Relaxed structures from a DFT study of interstitial H in amorphous InGaZnO4 (cooled at 270 K/ps)

They can include metastable forms and reference structures, such as a clean host or a free molecule. Learned potentials proposed many of the starting structures, and made any amorphous part.

A periodic cell (Ga24HIn24O96Zn24, charge +1), relaxed in r2SCAN:
169
Lattice="12.8965 0 0 0 12.8965 0 0 0 12.8965" pbc="T T T"
O 0.58 0.582 0.033
O 12.334 7.123 0.036
In 0.53 8.887 0.041
In 8.723 0.419 0.118
In 6.215 8.2 0.054
In 0.055 2.6 0.185
O 0.695 4.71 0.16
O 2.574 9.013 0.306
O 6.235 2.462 0.353
Zn 5.487 4.438 0.407
In 3.437 11.069 0.585
O 6.858 5.912 0.651
O 10.485 9.545 0.78
O 5.263 10.166 0.796
Zn 8.598 9.958 0.876
Ga 0.267 11.946 0.892
O 9.925 6.019 1.099
In 11.937 5.404 1.251
O 8.959 2.047 1.38
O 4.426 0.013 1.533
Zn 3.412 1.888 1.483
O 4.84 7.548 1.533
O 11.623 3.375 1.634
In 6.331 11.79 1.613
O 4.145 3.97 1.672
In 2.196 4.699 1.703
Ga 3.085 7.906 1.712
O 1.816 11.432 1.747
O 8.524 11.772 1.665
O 1.544 2.61 1.781
O 7.314 8.832 1.791
O 1.759 6.72 2.05
In 7.084 2.36 2.211
O 11.913 11.713 2.166
O 12.851 9.076 2.391
Ga 10.305 2.56 2.521
Zn 6.543 5.994 2.528
Ga 11.143 9.95 2.555
Zn 5.322 9.173 2.664
Zn 9.994 6.794 2.947
O 6.841 0.469 3.03
O 3.121 9.106 3.23
Zn 1.364 10.248 3.163
O 11.842 6.079 3.261
Zn 0.385 7.399 3.331
O 10.54 0.92 3.402
O 6.733 3.899 3.468
O 10.023 8.668 3.459
O 3.57 1.95 3.559
O 8.184 6.458 3.554
Zn 8.001 8.481 3.555
O 5.423 11.065 3.578
O 5.059 5.929 3.718
In 8.759 12.418 3.734
O 2.226 4.413 3.832
In 4.773 0.217 3.86
In 1.367 2.299 3.88
In 4.554 3.892 3.88
Ga 11.88 12.559 3.934
O 0.792 0.166 4.031
O 9.746 3.542 4.008
O 10.63 11.133 4.113
O 8.04 10.483 4.42
O 6.078 8.557 4.511
O 12.383 2.945 4.676
Zn 11.607 4.762 4.702
In 8.228 4.806 4.878
Ga 3.011 8.656 5.003
O 1.333 7.685 5.066
Ga 6.321 10.346 5.065
O 1.001 10.435 5.124
Ga 5.587 6.865 5.187
O 5.571 1.696 5.275
O 8.577 0.863 5.399
In 10.424 1.908 5.397
In 9.759 9.812 5.514
Ga 1.599 12.224 5.472
O 3.424 12.605 5.452
In 2.314 5.503 5.578
O 3.823 7.109 5.745
O 11.625 0.183 5.827
O 10.188 5.516 5.947
Zn 3.748 2 5.976
O 1.694 2.215 6.049
O 3.997 4.075 5.982
O 11.54 8.637 5.978
O 6.92 6.05 6.1
Ga 7.152 1.733 6.204
O 0.199 5.062 6.236
Ga 0.437 8.958 6.181
Ga 0.092 3.163 6.545
O 8.953 8.105 6.517
O 3.45 9.647 6.468
O 7.945 3.442 6.602
O 6.096 11.158 6.631
Ga 10.541 7.19 6.659
Zn 4.18 11.437 6.89
O 11.142 2.945 7.026
O 9.327 11.136 7.069
O 1.336 12.461 7.256
Zn 4.006 8.021 7.493
In 11.055 12.088 7.513
Zn 6.806 4.748 7.639
O 2.417 5.489 7.679
Ga 7.708 7.393 7.693
Zn 7.564 11.804 7.713
O 6.797 0.911 7.808
O 5.942 7.992 7.765
Zn 1.918 1.312 7.941
Ga 3.762 4.159 7.917
In 9.826 4.35 7.872
O 0.853 8.288 7.892
O 3.8 2.165 8.017
In 0.443 6.167 8.046
O 11.333 6.943 8.312
O 0.607 2.824 8.427
O 8.369 5.749 8.361
O 12.304 10.67 8.482
O 5.245 4.975 8.591
O 4.207 12.425 8.634
Ga 5.236 1.083 8.742
Ga 1.003 11.539 8.814
O 10.688 0.466 9.104
O 7.806 8.553 9.254
In 11.997 8.726 9.341
O 3.823 7.788 9.371
O 2.329 10.466 9.445
O 10.527 3.477 9.608
Ga 5.872 8.551 9.572
O 7.94 11.872 9.599
O 0.91 0.272 9.705
Zn 2.126 8.546 9.662
In 12.072 1.879 9.83
O 3.119 4.122 9.834
Ga 1.333 3.863 9.857
O 0.371 5.382 9.962
Ga 3.913 11.222 9.995
Ga 9.237 0.079 10.17
O 5.417 10.234 10.213
In 4.465 5.947 10.375
O 5.523 1.678 10.458
O 10.527 9.222 10.72
O 0.605 8.235 10.772
Ga 8.768 8.616 10.75
Zn 4.125 2.996 11.005
O 8.559 1.6 11.096
O 0.936 2.569 11.083
O 5.84 7.438 11.077
Zn 6.933 11.17 11.082
Ga 9.785 3.06 11.223
In 1.989 0.675 11.439
Zn 6.921 2.925 11.372
O 5.429 4.381 11.416
Zn 0.824 6.247 11.632
O 3.462 12.031 11.603
O 9.869 12.193 11.75
O 11.255 2.179 11.836
O 2.852 6.372 11.835
O 9.055 7.123 11.769
O 8.491 4.135 11.871
O 7.753 9.602 11.998
Zn 10.951 10.684 11.99
H 3.026 7.295 12.086
Zn 5.218 0.849 12.403
O 3.462 1.823 12.384
O 12.835 10.765 12.39
O 6.757 12.53 12.523
Ga 8.511 5.696 12.777
Zn 10.515 7.758 12.84

A periodic cell (Ga24HIn24O96Zn24, charge +1), relaxed in HSE06:
169
Lattice="12.8965 0 0 0 12.8965 0 0 0 12.8965" pbc="T T T"
O 0.57 0.585 0.04
O 12.351 7.125 0.036
In 0.536 8.889 0.009
In 8.704 0.415 0.125
In 6.204 8.214 0.058
In 0.051 2.599 0.184
O 0.687 4.702 0.181
O 2.56 9.02 0.316
O 6.234 2.48 0.362
Zn 5.475 4.449 0.41
In 3.437 11.075 0.585
O 6.868 5.901 0.652
O 10.471 9.544 0.792
O 5.259 10.188 0.808
Zn 8.584 9.959 0.895
Ga 0.273 11.948 0.904
O 9.934 6.027 1.088
In 11.925 5.394 1.242
O 8.946 2.024 1.397
O 4.42 0.025 1.548
Zn 3.401 1.889 1.487
O 4.829 7.569 1.511
O 11.596 3.368 1.606
In 6.312 11.811 1.622
O 4.121 3.972 1.668
In 2.178 4.686 1.723
Ga 3.08 7.908 1.71
O 1.826 11.437 1.744
O 8.496 11.777 1.673
O 1.53 2.606 1.802
O 7.303 8.818 1.793
O 1.778 6.705 2.053
In 7.077 2.356 2.212
O 11.934 11.702 2.186
O 12.849 9.068 2.395
Ga 10.301 2.551 2.521
Zn 6.583 5.98 2.53
Ga 11.149 9.943 2.559
Zn 5.323 9.176 2.664
Zn 10.009 6.793 2.949
O 6.835 0.478 3.031
Zn 1.368 10.234 3.149
O 11.849 6.06 3.245
O 3.122 9.094 3.235
Zn 0.394 7.385 3.315
O 10.543 0.914 3.402
O 6.722 3.884 3.467
O 10.021 8.668 3.46
O 3.58 1.964 3.583
O 8.208 6.44 3.558
Zn 8.005 8.473 3.555
O 5.435 11.078 3.584
O 5.07 5.933 3.687
In 8.755 12.416 3.733
O 2.229 4.415 3.844
In 4.776 0.224 3.872
In 1.372 2.292 3.896
In 4.539 3.917 3.862
Ga 11.877 12.553 3.945
O 9.742 3.53 4.008
O 0.785 0.166 4.058
O 10.624 11.129 4.107
O 8.05 10.488 4.428
O 6.089 8.557 4.508
O 12.391 2.944 4.673
Zn 11.604 4.759 4.709
In 8.224 4.791 4.874
Ga 3.006 8.648 5.005
O 1.336 7.674 5.063
Ga 6.332 10.346 5.06
O 1.02 10.416 5.125
Ga 5.587 6.86 5.16
O 5.582 1.658 5.297
O 8.583 0.866 5.387
In 10.43 1.895 5.386
O 3.427 12.584 5.441
In 9.765 9.816 5.514
Ga 1.609 12.203 5.473
In 2.318 5.496 5.586
O 3.829 7.1 5.73
O 11.601 0.168 5.835
Zn 3.763 2.025 5.967
O 4.011 4.084 5.974
O 10.188 5.52 5.954
O 11.536 8.634 5.971
O 1.695 2.238 6.055
O 6.911 6.032 6.063
Ga 7.162 1.722 6.211
O 0.197 5.065 6.246
Ga 0.432 8.941 6.168
Ga 0.085 3.171 6.543
O 8.961 8.116 6.532
O 3.474 9.636 6.457
O 7.945 3.441 6.603
O 6.113 11.133 6.635
Ga 10.541 7.191 6.668
Zn 4.2 11.435 6.885
O 11.131 2.952 6.996
O 9.346 11.13 7.07
O 1.336 12.46 7.25
Zn 4.044 8.021 7.478
In 11.053 12.088 7.528
Zn 6.79 4.79 7.619
O 2.404 5.47 7.67
Ga 7.736 7.42 7.727
Zn 7.575 11.792 7.726
O 6.806 0.911 7.816
In 9.788 4.319 7.842
O 5.965 7.971 7.792
Zn 1.913 1.318 7.926
Ga 3.759 4.155 7.917
O 0.855 8.283 7.878
O 3.806 2.164 8.009
In 0.44 6.172 8.044
O 8.375 5.756 8.337
O 11.351 6.98 8.312
O 0.584 2.818 8.429
O 12.308 10.681 8.492
O 5.236 4.965 8.6
O 4.229 12.422 8.642
Ga 5.241 1.087 8.742
Ga 1.008 11.55 8.811
O 10.702 0.456 9.122
O 7.806 8.56 9.283
In 12 8.742 9.342
O 3.829 7.784 9.358
O 2.333 10.475 9.433
O 10.491 3.455 9.57
Zn 2.128 8.555 9.631
Ga 5.867 8.55 9.589
O 7.959 11.875 9.614
O 0.927 0.277 9.705
In 12.067 1.887 9.828
Ga 1.327 3.854 9.849
O 3.107 4.113 9.824
O 0.374 5.376 9.948
Ga 3.908 11.227 9.999
Ga 9.248 0.083 10.19
O 5.41 10.236 10.219
In 4.461 5.952 10.367
O 5.525 1.693 10.453
O 10.531 9.233 10.719
O 0.604 8.248 10.756
Ga 8.776 8.627 10.769
Zn 4.12 3.001 11.003
O 8.564 1.599 11.11
O 0.934 2.568 11.083
O 5.82 7.447 11.094
Zn 6.934 11.17 11.085
Ga 9.778 3.063 11.201
In 1.974 0.672 11.448
Zn 6.916 2.947 11.377
O 5.407 4.395 11.42
Zn 0.816 6.24 11.623
O 3.425 12.015 11.606
O 11.268 2.22 11.808
O 2.84 6.385 11.799
O 9.066 7.128 11.769
O 9.872 12.21 11.775
O 8.5 4.146 11.859
O 7.749 9.602 12.01
Zn 10.941 10.686 12.005
H 3.018 7.296 12.066
Zn 5.225 0.874 12.403
O 3.454 1.812 12.375
O 12.825 10.763 12.414
O 6.748 12.537 12.534
Ga 8.514 5.704 12.768
Zn 10.528 7.757 12.846

A periodic cell (Ga24HIn24O96Zn24, charge +1), relaxed in r2SCAN:
169
Lattice="12.8965 0 0 0 12.8965 0 0 0 12.8965" pbc="T T T"
O 12.291 7.117 0.044
In 6.269 8.213 0.04
In 8.739 0.366 0.094
O 0.669 0.596 0.087
O 0.6 4.667 0.145
In 0.425 8.924 0.118
In 12.89 2.576 0.179
Zn 5.659 4.448 0.309
O 6.133 2.495 0.361
In 3.408 11.005 0.481
Ga 3.104 7.407 0.576
O 6.895 5.905 0.684
O 10.541 9.568 0.717
O 3.78 4.537 0.77
Zn 8.656 9.981 0.781
O 5.216 10.105 0.787
Ga 0.224 11.94 0.857
O 9.889 6.067 1.126
In 11.867 5.403 1.23
O 4.737 7.525 1.327
Zn 3.194 1.673 1.388
O 8.947 1.994 1.364
O 4.358 12.844 1.461
O 11.554 3.369 1.611
O 1.771 11.315 1.63
In 6.325 11.676 1.615
O 7.403 8.839 1.664
O 8.534 11.762 1.651
O 1.472 2.601 1.817
In 2.006 4.704 1.814
O 1.788 6.803 1.776
In 7.066 2.289 2.162
O 11.884 11.75 2.154
O 12.834 9.105 2.338
Ga 10.264 2.554 2.536
Ga 11.124 9.986 2.534
Zn 6.597 5.855 2.567
Zn 4.859 9.055 2.596
O 6.793 0.428 3.006
Zn 10.031 6.833 2.988
Zn 1.402 10.227 3.149
O 11.917 6.115 3.231
Zn 0.548 7.424 3.185
O 3.679 2.07 3.29
O 10.52 0.942 3.438
O 6.782 3.869 3.392
Zn 7.923 8.485 3.443
O 9.988 8.715 3.415
O 3.072 9.234 3.351
O 5.335 11.086 3.508
O 8.196 6.468 3.563
O 5.052 5.788 3.72
In 8.747 12.431 3.719
In 4.707 0.229 3.752
In 1.357 2.309 3.913
O 2.219 4.404 3.854
Ga 11.859 12.589 3.949
O 0.786 0.18 4.018
O 9.737 3.548 4.014
O 10.605 11.168 4.115
In 4.753 3.738 4.156
O 7.98 10.482 4.341
O 5.979 8.536 4.353
O 12.374 2.968 4.702
Zn 11.668 4.809 4.69
In 8.287 4.853 4.931
Ga 6.245 10.325 4.936
O 1.303 7.682 5.024
Ga 2.984 8.683 5.046
Ga 5.549 6.875 5.132
O 0.89 10.476 5.095
O 5.47 1.8 5.192
O 8.527 0.893 5.362
O 3.403 12.673 5.409
In 10.375 1.971 5.453
In 9.675 9.822 5.463
Ga 1.566 12.218 5.469
In 2.336 5.531 5.581
O 3.814 7.128 5.743
O 11.613 0.245 5.855
O 10.211 5.568 5.863
O 1.668 2.152 6.049
O 11.458 8.687 5.954
Ga 7.081 1.759 6.131
Zn 3.682 1.86 6.093
O 3.905 4.016 6.054
O 6.883 6.103 6.094
Ga 0.366 8.959 6.099
O 0.267 5.053 6.255
O 7.773 3.453 6.476
O 8.899 8.121 6.494
O 6.044 11.117 6.526
Ga 0.081 3.168 6.562
Ga 10.504 7.234 6.605
O 3.313 9.631 6.573
Zn 4.14 11.387 6.848
O 9.278 11.174 7.008
O 11.117 3.075 7.061
O 1.412 12.386 7.272
In 11.028 12.068 7.497
Zn 6.829 4.712 7.645
Ga 7.62 7.387 7.631
Zn 3.857 7.976 7.595
Zn 7.496 11.804 7.622
O 6.69 0.889 7.695
O 2.499 5.605 7.698
O 5.841 7.982 7.773
O 0.691 8.294 7.807
Zn 1.865 1.264 7.996
Ga 3.753 4.171 7.966
In 0.517 6.205 8.047
O 3.757 2.141 8.072
In 10.133 4.681 8.065
O 11.273 6.736 8.24
O 8.377 5.756 8.301
O 0.605 2.813 8.428
O 12.272 10.697 8.516
O 5.253 4.991 8.581
O 4.193 12.384 8.584
Ga 5.207 1.046 8.743
Ga 1.02 11.46 8.824
O 10.635 0.498 9.054
O 7.775 8.542 9.196
In 12.078 8.701 9.317
O 3.804 7.82 9.503
O 7.84 11.941 9.521
Ga 5.849 8.537 9.573
O 2.304 10.417 9.587
O 0.89 0.239 9.678
O 10.62 3.543 9.725
In 12.045 1.854 9.826
Ga 1.311 3.855 9.879
O 3.103 4.118 9.851
O 0.382 5.392 9.952
Ga 3.917 11.216 9.966
Ga 9.177 0.091 10.104
O 5.406 10.22 10.234
In 4.481 5.96 10.398
O 5.499 1.614 10.461
Zn 2.379 8.624 10.482
O 10.528 9.184 10.61
Ga 8.766 8.58 10.673
O 0.554 8.193 10.825
Zn 4.147 2.998 11.021
Zn 6.94 11.177 11.045
O 8.535 1.603 11.074
O 0.876 2.544 11.071
O 5.911 7.411 11.076
Zn 6.923 2.859 11.327
Ga 9.796 3.031 11.277
O 5.52 4.345 11.299
In 1.97 0.658 11.395
O 3.526 12.088 11.564
Zn 0.817 6.24 11.654
O 9.064 7.098 11.72
O 9.799 12.14 11.656
O 11.208 2.033 11.863
O 8.506 4.097 11.943
O 2.879 6.345 11.937
O 7.799 9.62 11.914
Zn 10.943 10.665 11.853
O 12.8 10.799 12.324
Zn 5.159 0.772 12.391
O 3.419 1.817 12.354
O 6.747 12.509 12.542
O 2.526 9.056 12.711
Ga 8.529 5.7 12.773
Zn 10.484 7.765 12.827
H 3.458 5.044 12.87

A periodic cell (Ga24HIn24O96Zn24, charge +1), relaxed in HSE06:
169
Lattice="12.8965 0 0 0 12.8965 0 0 0 12.8965" pbc="T T T"
O 12.303 7.113 0.05
In 6.262 8.215 0.041
In 8.725 0.351 0.099
O 0.643 0.59 0.08
In 0.43 8.916 0.112
In 12.892 2.573 0.186
O 0.592 4.656 0.165
Zn 5.638 4.462 0.291
O 6.134 2.509 0.353
In 3.412 11.002 0.482
Ga 3.098 7.401 0.562
O 6.903 5.883 0.688
O 10.521 9.563 0.727
O 3.757 4.551 0.75
Zn 8.635 9.975 0.799
O 5.217 10.121 0.814
Ga 0.23 11.935 0.869
O 9.898 6.06 1.118
In 11.864 5.39 1.231
O 4.73 7.532 1.303
Zn 3.209 1.688 1.401
O 8.957 1.974 1.357
O 4.359 12.859 1.479
O 11.552 3.358 1.612
O 1.787 11.328 1.628
In 6.303 11.709 1.625
O 7.404 8.795 1.658
O 8.5 11.761 1.659
O 1.48 2.587 1.828
In 2.006 4.694 1.818
O 1.802 6.789 1.765
In 7.083 2.291 2.133
O 11.905 11.735 2.176
O 12.842 9.1 2.328
Ga 10.264 2.545 2.54
Ga 11.132 9.979 2.533
Zn 6.639 5.835 2.575
Zn 4.86 9.043 2.593
O 6.798 0.456 3
Zn 10.04 6.835 2.987
Zn 1.412 10.219 3.137
O 11.916 6.109 3.216
Zn 0.557 7.409 3.168
O 3.717 2.123 3.304
O 10.512 0.931 3.437
O 6.828 3.853 3.376
Zn 7.931 8.486 3.445
O 9.994 8.719 3.415
O 3.083 9.237 3.36
O 5.35 11.126 3.525
O 8.214 6.462 3.577
O 5.078 5.747 3.725
In 8.742 12.429 3.72
In 4.713 0.255 3.753
In 1.317 2.334 3.92
O 2.031 4.439 3.855
O 0.768 0.2 4.04
O 9.723 3.527 4.014
Ga 11.849 12.587 3.961
O 10.593 11.169 4.11
In 4.862 3.705 4.199
O 5.975 8.539 4.346
O 7.986 10.481 4.351
O 12.343 2.96 4.718
Zn 11.692 4.824 4.701
In 8.313 4.857 4.943
Ga 6.249 10.328 4.931
O 1.299 7.691 5.019
Ga 2.978 8.673 5.047
Ga 5.548 6.869 5.115
O 0.902 10.477 5.095
O 5.484 1.788 5.208
O 8.535 0.886 5.365
In 10.374 1.97 5.449
O 3.4 12.687 5.398
In 9.68 9.831 5.467
Ga 1.566 12.222 5.466
In 2.334 5.51 5.571
O 3.811 7.114 5.726
O 10.215 5.584 5.85
O 11.586 0.239 5.867
O 1.644 2.17 6.05
O 3.895 4.006 6.023
O 11.453 8.694 5.955
Ga 7.096 1.748 6.14
Zn 3.659 1.859 6.073
O 6.887 6.117 6.082
Ga 0.358 8.958 6.086
O 0.253 5.053 6.271
O 7.738 3.46 6.45
O 8.907 8.136 6.505
O 6.054 11.099 6.528
Ga 0.056 3.175 6.572
Ga 10.504 7.239 6.606
O 3.328 9.627 6.559
Zn 4.153 11.392 6.839
O 9.299 11.169 7.016
O 11.089 3.093 7.053
O 1.418 12.389 7.268
In 11.028 12.073 7.514
Zn 6.827 4.735 7.632
Ga 7.632 7.397 7.635
Zn 3.89 7.992 7.58
Zn 7.507 11.792 7.632
O 6.694 0.887 7.7
O 2.48 5.569 7.672
O 5.857 7.98 7.793
O 0.664 8.287 7.797
Zn 1.851 1.271 7.994
Ga 3.747 4.16 7.952
In 0.518 6.207 8.042
O 3.758 2.136 8.052
In 10.148 4.698 8.077
O 11.274 6.727 8.232
O 8.389 5.756 8.278
O 0.578 2.805 8.435
O 12.283 10.711 8.522
O 5.24 4.981 8.569
O 4.208 12.379 8.589
Ga 5.205 1.048 8.735
Ga 1.032 11.472 8.822
O 10.655 0.49 9.079
O 7.778 8.527 9.214
In 12.086 8.718 9.317
O 3.8 7.804 9.49
O 7.864 11.942 9.532
Ga 5.857 8.536 9.586
O 2.311 10.42 9.581
O 0.922 0.243 9.682
O 10.612 3.542 9.718
In 12.043 1.863 9.842
O 3.094 4.104 9.834
Ga 1.307 3.847 9.873
O 0.395 5.391 9.938
Ga 3.916 11.22 9.971
Ga 9.191 0.093 10.122
O 5.402 10.218 10.236
O 5.498 1.623 10.448
In 4.475 5.961 10.381
Zn 2.376 8.619 10.466
O 10.531 9.191 10.595
Ga 8.776 8.58 10.683
O 0.549 8.197 10.817
Zn 4.143 3 11.014
Zn 6.945 11.172 11.043
O 8.542 1.601 11.082
O 0.877 2.545 11.074
O 5.889 7.417 11.088
Zn 6.924 2.871 11.322
Ga 9.794 3.031 11.27
O 5.506 4.357 11.285
In 1.962 0.657 11.413
Zn 0.809 6.233 11.65
O 3.505 12.076 11.572
O 9.074 7.1 11.725
O 9.805 12.15 11.677
O 11.22 2.062 11.855
O 8.513 4.105 11.929
O 2.874 6.35 11.919
O 7.798 9.614 11.917
Zn 10.935 10.656 11.866
Zn 5.162 0.789 12.383
O 3.417 1.81 12.35
O 12.789 10.784 12.354
O 6.74 12.512 12.548
O 2.518 9.056 12.721
Ga 8.531 5.701 12.769
Zn 10.491 7.755 12.843
H 3.431 5.055 12.856

A periodic cell (Ga24HIn24O96Zn24, charge +1), relaxed in r2SCAN:
169
Lattice="12.8965 0 0 0 12.8965 0 0 0 12.8965" pbc="T T T"
In 8.675 0.411 0.147
O 0.586 0.58 0.096
O 12.321 7.11 0.085
Zn 10.49 7.732 0.092
In 6.266 8.171 0.071
In 0.459 8.911 0.065
O 2.517 9.091 0.121
In 0.021 2.577 0.219
O 0.652 4.66 0.168
O 6.248 2.409 0.388
Zn 5.493 4.364 0.46
Ga 3.103 7.411 0.646
In 3.429 11.013 0.597
O 6.865 5.834 0.667
O 10.519 9.562 0.789
Zn 8.621 9.983 0.824
O 5.251 10.093 0.9
Ga 0.283 11.943 0.956
O 9.927 5.997 1.173
In 11.951 5.393 1.297
O 8.939 2.033 1.409
O 4.765 7.485 1.357
O 4.415 0.011 1.538
Zn 3.375 1.85 1.523
O 11.598 3.363 1.667
O 4.134 3.904 1.706
In 2.183 4.665 1.708
O 7.502 8.678 1.653
In 6.304 11.729 1.687
O 8.504 11.753 1.679
O 1.521 2.596 1.825
O 1.835 11.429 1.783
O 1.843 6.721 1.858
O 11.904 11.708 2.203
In 7.069 2.329 2.264
O 12.863 9.073 2.391
Ga 10.283 2.548 2.55
Zn 6.618 5.909 2.551
Ga 11.154 9.941 2.587
Zn 4.87 9.006 2.655
Zn 10.033 6.792 3.031
O 6.834 0.444 3.071
Zn 0.591 7.387 3.224
Zn 1.438 10.18 3.172
O 11.919 6.109 3.291
O 10.529 0.91 3.43
O 3.106 9.203 3.439
O 6.725 3.891 3.501
Zn 7.944 8.481 3.479
O 10.009 8.672 3.477
O 3.531 1.943 3.619
O 8.205 6.442 3.611
O 5.36 11.095 3.585
O 5.075 5.927 3.681
In 8.756 12.409 3.75
In 4.731 0.207 3.896
In 1.345 2.296 3.919
In 4.524 3.901 3.895
O 2.214 4.445 3.855
O 9.722 3.523 4.038
Ga 11.869 12.547 3.969
O 0.775 0.168 4.075
O 10.611 11.128 4.145
O 6.02 8.546 4.406
O 8.005 10.46 4.38
O 12.368 2.951 4.716
Zn 11.641 4.785 4.717
In 8.224 4.795 4.929
Ga 6.277 10.329 4.996
Ga 5.571 6.87 5.14
O 1.33 7.647 5.099
Ga 2.995 8.68 5.14
O 0.95 10.421 5.168
O 5.543 1.697 5.286
O 8.564 0.855 5.424
In 10.412 1.909 5.421
In 9.706 9.777 5.496
Ga 1.575 12.194 5.503
O 3.401 12.556 5.495
In 2.301 5.536 5.608
O 3.856 7.117 5.816
O 11.601 0.183 5.857
Zn 3.739 2.036 5.997
O 3.994 4.108 6.016
O 10.178 5.489 5.96
O 11.488 8.625 6.019
O 1.692 2.244 6.082
Ga 7.128 1.724 6.203
O 6.871 6.09 6.154
Ga 0.386 8.929 6.166
O 0.191 5.051 6.285
O 8.912 8.067 6.509
Ga 0.074 3.157 6.585
O 7.877 3.44 6.62
O 6.074 11.057 6.618
Ga 10.51 7.166 6.664
O 3.364 9.593 6.688
Zn 4.169 11.388 6.914
O 11.123 2.935 7.065
O 9.283 11.104 7.056
O 1.299 12.492 7.282
In 11.005 12.061 7.515
Ga 7.676 7.3 7.649
Zn 4.051 7.969 7.598
Zn 6.747 4.703 7.681
O 2.42 5.548 7.717
Zn 7.527 11.794 7.681
O 6.767 0.878 7.794
Zn 1.92 1.327 7.946
In 9.844 4.353 7.928
O 5.932 7.978 7.942
O 0.761 8.261 7.897
O 3.8 2.186 8.042
Ga 3.741 4.192 7.955
In 0.413 6.136 8.095
O 11.271 6.88 8.33
O 8.33 5.689 8.381
O 0.6 2.819 8.466
O 12.274 10.656 8.482
O 5.203 5.042 8.65
O 4.194 12.423 8.637
Ga 5.225 1.076 8.755
Ga 0.952 11.559 8.823
O 10.658 0.432 9.124
O 7.992 8.494 9.238
In 11.887 8.7 9.318
O 3.503 7.677 9.502
O 2.297 10.502 9.471
Zn 1.843 8.661 9.601
Ga 6.193 8.656 9.634
O 7.89 11.867 9.582
O 10.549 3.459 9.652
O 0.864 0.255 9.759
In 12.065 1.83 9.859
Ga 1.311 3.842 9.92
O 3.104 4.104 9.877
O 0.393 5.386 10.017
Ga 3.897 11.243 10.005
Ga 9.198 0.054 10.178
H 3.999 8.192 10.167
O 5.401 10.224 10.198
O 5.516 1.635 10.479
In 4.415 5.857 10.539
O 10.533 9.304 10.731
O 0.456 8.207 10.791
Ga 8.85 8.613 10.808
Zn 4.121 2.937 11.015
O 5.687 7.536 11.04
O 8.538 1.582 11.109
O 0.911 2.537 11.118
Zn 6.911 11.219 11.103
Ga 9.791 3.026 11.257
Zn 6.927 2.87 11.41
In 1.968 0.645 11.482
O 5.449 4.31 11.461
O 3.485 12.028 11.626
Zn 0.881 6.242 11.695
O 9.056 7.123 11.843
O 9.775 12.149 11.767
O 11.232 2.101 11.868
O 8.509 4.116 11.896
O 7.717 9.598 11.934
Zn 10.98 10.74 12.013
O 2.895 6.278 12.072
O 3.435 1.811 12.412
O 12.845 10.813 12.409
Zn 5.174 0.809 12.485
O 6.717 12.492 12.575
Ga 8.537 5.658 12.832
